Relaxed structures: P6/mmm Li3N(11-20) on P21/c TaON(111)

2 cells of Li3N(11-20) on 1 of TaON(111), with [1-10-1] along [1-10]; the film is strained by +0.7% and −4.3% in the plane and +1.0% along its normal. The learned potential PET-MAD placed the film on the substrate, for up to three pairs of terminations. DFT then relaxed up to 6 Å on each side of the interface, with the rest of the substrate held and the rest of the film rigid, and the same atoms of each slab alone.

The interface (78 Li, 54 N, 28 O and 28 Ta atoms), relaxed in r2SCAN+rVV10:
188
Lattice="7.0629 0 0 -2.9811 6.5724 0 0 0 56" pbc="T T F"
O 5.91 1.252 7.255
N 3.018 1.913 7.456
O -1.968 6.114 7.582
N 1.325 5.186 7.677
Ta 2.74 0.034 8.17
Ta 3.065 6.147 8.204
Ta 4.819 2.42 8.432
Ta 1.749 3.251 8.407
N 3.544 4.091 8.748
O -0.311 3.184 8.82
N 4.56 0.675 9.294
O 1.756 1.409 9.479
O -0.534 5.623 9.915
N 3.713 6.269 10.137
O 1.592 3.898 10.358
N 4.868 2.898 10.528
Ta -0.428 3.874 10.896
Ta 3.491 4.359 10.877
Ta 1.394 0.411 11.183
Ta 5.268 0.871 11.187
N -0.013 1.858 11.53
O 3.285 0.847 11.712
N -1.863 5.051 11.938
O 2.423 5.738 12.195
O 3.019 3.359 12.626
N 0.247 4.057 12.865
O 5.137 1.705 13.131
N 1.363 0.686 13.286
Ta -0.031 2.146 13.632
Ta 3.158 1.655 13.68
Ta 1.988 4.742 13.925
Ta -1.202 5.234 13.877
N 0.593 6.202 14.27
O 3.882 5.183 14.426
N 1.71 2.832 14.692
O -1.063 3.529 14.931
O -0.46 1.133 15.367
N 3.831 1.831 15.606
O -1.323 6.051 15.872
N 1.966 5.033 16.027
Ta 3.761 6.001 16.421
Ta 0.572 6.493 16.373
Ta 2.382 3.008 16.618
Ta 5.572 2.516 16.666
N 4.178 3.976 17.011
O 0.404 2.958 17.167
N 5.294 0.606 17.433
O 2.521 1.304 17.672
O 0.144 5.479 18.108
N -2.629 6.177 18.347
O 2.261 3.826 18.613
N 5.55 2.807 18.769
Ta 4.156 4.267 19.114
Ta 0.282 3.775 19.162
Ta 2.093 0.29 19.407
Ta 5.966 0.782 19.359
N 0.699 1.75 19.753
O 3.988 0.732 19.908
N -1.166 4.952 20.174
O 3.124 5.65 20.413
O 3.75 3.262 20.86
N 0.97 3.953 21.073
O 5.839 1.605 21.379
N 2.076 0.593 21.515
Ta 0.691 2.051 21.878
Ta 3.891 1.498 21.978
Ta -0.475 5.12 22.047
Ta 2.667 4.641 22.117
N 1.226 6.075 22.533
O 4.606 5.206 22.606
N 2.485 2.725 22.882
O -0.389 3.546 23.194
O 0.256 1.136 23.553
N 4.519 1.634 24.065
N 2.655 4.92 24.209
Ta -2.527 5.901 24.513
O -0.602 6.267 24.745
Ta 3.124 2.979 24.824
Ta 1.463 6.314 24.909
Ta -0.747 2.452 25.054
N 4.828 4.022 25.219
O 1.142 3.013 25.329
N 6.374 0.391 25.696
O 3.257 2.109 26.548
Li 0.384 4.207 26.658
Li 2.522 0.321 26.757
N 1.209 5.89 26.835
Li 1.123 1.926 26.934
N -0.78 2.68 27.044
Li 3.159 5.449 27.005
Li 5.021 1.156 27.128
Li 4.54 3.535 27.054
Li 2.885 2.559 28.44
Li -0.057 1.892 28.743
N 3.785 4.368 28.735
Li 1.944 5.05 28.74
Li 0.373 6.48 28.718
N 1.698 0.986 28.754
Li -1.394 3.536 28.795
Li -2.276 5.973 28.804
Li 2.513 0.411 30.532
Li 5.237 1 30.533
Li 0.957 1.703 30.516
N -0.805 2.655 30.549
Li 4.476 3.585 30.504
Li 3.008 5.002 30.52
N 1.224 5.917 30.51
Li 0.216 4.29 30.662
N 1.712 1.016 32.349
Li 0.049 2.107 32.349
Li 2.73 2.661 32.35
Li 5.407 3.213 32.349
N 3.753 4.302 32.349
Li 2.089 5.393 32.349
Li -2.292 5.947 32.35
Li 0.385 6.5 32.349
Li 2.56 0.464 34.172
Li 5.241 1.018 34.173
Li 0.856 1.57 34.172
N -0.799 2.659 34.173
Li 4.6 3.75 34.172
Li 0.219 4.304 34.173
Li 2.896 4.857 34.172
N 1.242 5.945 34.173
N 1.712 1.016 35.996
Li 0.049 2.107 35.995
Li 2.73 2.661 35.996
Li 5.407 3.213 35.995
N 3.753 4.302 35.996
Li 2.089 5.393 35.995
Li -2.292 5.947 35.996
Li 0.385 6.5 35.995
Li 2.56 0.464 37.818
Li 5.241 1.018 37.819
Li 0.856 1.57 37.818
N -0.799 2.659 37.819
Li 4.6 3.75 37.818
Li 0.219 4.304 37.819
Li 2.896 4.857 37.818
N 1.242 5.945 37.819
N 1.712 1.016 39.642
Li 0.049 2.107 39.642
Li 2.73 2.661 39.643
Li 5.407 3.213 39.642
N 3.753 4.302 39.642
Li 2.089 5.393 39.642
Li -2.292 5.947 39.643
Li 0.385 6.5 39.642
Li 2.56 0.464 41.465
Li 5.241 1.018 41.466
Li 0.856 1.57 41.465
N -0.799 2.659 41.465
Li 4.6 3.75 41.465
Li 0.219 4.304 41.466
Li 2.896 4.857 41.465
N 1.242 5.945 41.465
N 1.712 1.016 43.288
Li 0.049 2.107 43.288
Li 2.73 2.661 43.289
Li 5.407 3.213 43.288
N 3.753 4.302 43.288
Li 2.089 5.393 43.288
Li -2.292 5.947 43.289
Li 0.385 6.5 43.288
Li 2.558 0.461 45.085
Li 5.245 1.016 45.078
Li 0.861 1.571 45.084
N -0.799 2.66 45.052
Li 4.598 3.748 45.085
Li 0.223 4.302 45.078
Li 2.902 4.858 45.084
N 1.242 5.946 45.052
Li 0.035 2.091 46.858
Li 5.432 3.229 46.855
Li 2.076 5.377 46.858
Li 0.41 6.515 46.855
N 1.713 1.016 47.005
Li 2.735 2.658 46.97
N 3.754 4.302 47.005
Li -2.287 5.944 46.97
N -0.796 2.664 48.517
N 1.244 5.95 48.517
Li 2.687 0.333 48.736
Li 0.741 1.708 48.741
Li 4.728 3.619 48.736
Li 2.782 4.994 48.741
Li 5.247 1.021 48.8
Li 0.225 4.307 48.8

The strained slab of P6/mmm Li3N(11-20) alone (78 Li and 26 N atoms), relaxed in r2SCAN+rVV10:
104
Lattice="7.0629 0 0 -2.9811 6.5724 0 0 0 35.84" pbc="T T F"
Li 5.241 1.028 6.809
Li 0.219 4.315 6.809
Li 2.571 0.197 7.173
Li 0.849 1.862 7.176
Li 4.611 3.483 7.173
Li 2.89 5.148 7.176
N -0.802 2.672 7.26
N 1.24 5.958 7.26
N 1.709 1.029 8.835
N 3.75 4.315 8.836
Li 3.629 0.226 8.946
Li -0.213 1.827 8.946
Li 2.731 2.671 8.851
Li -1.393 3.512 8.946
Li 1.829 5.114 8.947
Li -2.29 5.957 8.851
Li 2.464 0.324 10.678
Li 0.954 1.738 10.679
Li 4.504 3.609 10.678
Li 2.995 5.024 10.68
Li 5.239 1.03 10.829
N -0.803 2.673 10.762
Li 0.217 4.316 10.829
N 1.238 5.959 10.763
N 1.71 1.03 12.52
Li 0.047 2.122 12.52
Li 2.729 2.676 12.521
Li 5.406 3.228 12.52
N 3.751 4.317 12.52
Li 2.088 5.408 12.52
Li -2.293 5.962 12.521
Li 0.384 6.515 12.52
Li 2.558 0.479 14.343
Li 5.24 1.033 14.344
Li 0.854 1.585 14.343
N -0.8 2.674 14.343
Li 4.599 3.765 14.343
Li 0.218 4.319 14.344
Li 2.895 4.872 14.343
N 1.24 5.96 14.343
N 1.71 1.03 16.167
Li 0.047 2.122 16.166
Li 2.729 2.676 16.167
Li 5.406 3.228 16.166
N 3.751 4.317 16.167
Li 2.088 5.408 16.166
Li -2.293 5.962 16.167
Li 0.384 6.515 16.166
Li 2.558 0.479 17.989
Li 5.24 1.033 17.99
Li 0.854 1.585 17.989
N -0.8 2.674 17.99
Li 4.599 3.765 17.989
Li 0.218 4.319 17.99
Li 2.895 4.872 17.989
N 1.24 5.96 17.99
N 1.71 1.03 19.813
Li 0.047 2.122 19.812
Li 2.729 2.676 19.814
Li 5.406 3.228 19.812
N 3.751 4.317 19.813
Li 2.088 5.408 19.812
Li -2.293 5.962 19.814
Li 0.384 6.515 19.812
Li 2.558 0.479 21.636
Li 5.24 1.033 21.637
Li 0.854 1.585 21.636
N -0.8 2.674 21.636
Li 4.599 3.765 21.636
Li 0.218 4.319 21.637
Li 2.895 4.872 21.636
N 1.24 5.96 21.636
N 1.71 1.03 23.459
Li 0.047 2.122 23.459
Li 2.729 2.676 23.46
Li 5.406 3.228 23.459
N 3.751 4.317 23.459
Li 2.088 5.408 23.459
Li -2.293 5.962 23.46
Li 0.384 6.515 23.459
Li 5.244 1.031 25.249
N -0.8 2.675 25.223
Li 0.222 4.317 25.249
N 1.241 5.961 25.223
Li 2.556 0.476 25.256
Li 0.86 1.586 25.254
Li 4.597 3.763 25.256
Li 2.901 4.873 25.254
Li 0.034 2.105 27.029
Li 5.431 3.244 27.026
Li 2.074 5.392 27.029
Li 0.409 6.53 27.026
Li 2.734 2.673 27.141
Li -2.288 5.959 27.141
N 1.712 1.031 27.176
N 3.753 4.317 27.176
N -0.798 2.679 28.688
N 1.243 5.965 28.688
Li 2.686 0.348 28.907
Li 0.74 1.722 28.912
Li 4.727 3.634 28.907
Li 2.78 5.009 28.912
Li 5.246 1.036 28.971
Li 0.224 4.322 28.971
